Relaxed point defects in TiPt6Ga (P4/mmm)

Each is one defect in a periodic cell, named by the atoms that it adds and removes. Nearby atoms may have rearranged, and its site needn't be the most stable one. Unless it was free, the lattice is the bulk crystal's, which may come from another functional.

One interstitial Si atom (Ga8Pt48SiTi8), relaxed in r2SCAN with the lattice free:
65
Lattice="-7.8554 7.8334 0 0 7.8334 -7.9953 -15.7109 15.6668 -15.9905" pbc="T T T"
Pt -21.6 27.412 -21.966
Ga -19.515 23.529 -20.056
Ga -15.829 23.463 -20.056
Ga -19.713 27.412 -20.081
Pt -17.654 25.416 -20.048
Pt -13.745 19.579 -18.227
Pt -15.726 21.529 -18.023
Pt -19.671 21.571 -17.96
Pt -17.672 23.496 -17.983
Pt -19.619 25.463 -18.023
Pt -21.6 23.549 -17.791
Ti -15.905 19.579 -16.166
Pt -13.745 17.789 -16.123
Pt -13.745 21.369 -16.123
Pt -9.814 17.602 -16.027
Pt -17.676 21.557 -16.027
Ti -19.634 23.527 -16.024
Ti -15.711 23.465 -16.024
Si -13.745 19.579 -14.655
Pt -13.745 15.715 -14.258
Pt -9.817 15.662 -14.095
Pt -15.652 17.763 -14.101
Pt -11.838 17.763 -14.101
Pt -17.726 19.579 -14.094
Pt -15.652 21.395 -14.101
Pt -19.649 21.57 -14.07
Pt -13.745 19.579 -12.49
Pt -9.798 13.742 -12.052
Pt -13.745 13.928 -12.051
Ga -11.66 15.629 -12.061
Ga -7.974 15.696 -12.061
Pt -9.836 17.583 -12.052
Ga -8.251 11.746 -11.969
Pt -13.745 17.065 -11.987
Pt -9.769 11.746 -9.965
Pt -11.763 13.695 -10.028
Pt -7.818 13.737 -9.964
Pt -9.817 15.662 -9.988
Pt -15.674 17.588 -9.964
Pt -11.815 17.588 -9.964
Pt -5.889 11.746 -9.835
Pt -13.745 15.609 -9.796
Ti -11.584 11.746 -8.171
Pt -5.889 9.813 -7.994
Pt -1.965 9.768 -8.031
Ti -7.822 11.746 -8.038
Ti -3.956 11.746 -8.038
Pt -9.814 13.723 -8.031
Pt -5.889 13.678 -7.994
Ti -11.779 15.631 -8.029
Pt -5.889 7.777 -6.263
Pt -1.961 7.829 -6.099
Pt -7.84 9.755 -6.074
Pt -3.938 9.755 -6.074
Pt -9.763 11.746 -6.099
Pt -11.838 13.562 -6.105
Pt -7.84 13.737 -6.074
Pt -1.98 5.909 -4.057
Pt -5.889 9.563 -4.056
Ga -7.776 11.746 -4.091
Ga -3.527 3.912 -3.974
Pt -5.889 6.426 -3.991
Pt -2.01 3.912 -1.97
Pt -7.87 9.796 -2.033
Ti -7.855 7.86 -0.034
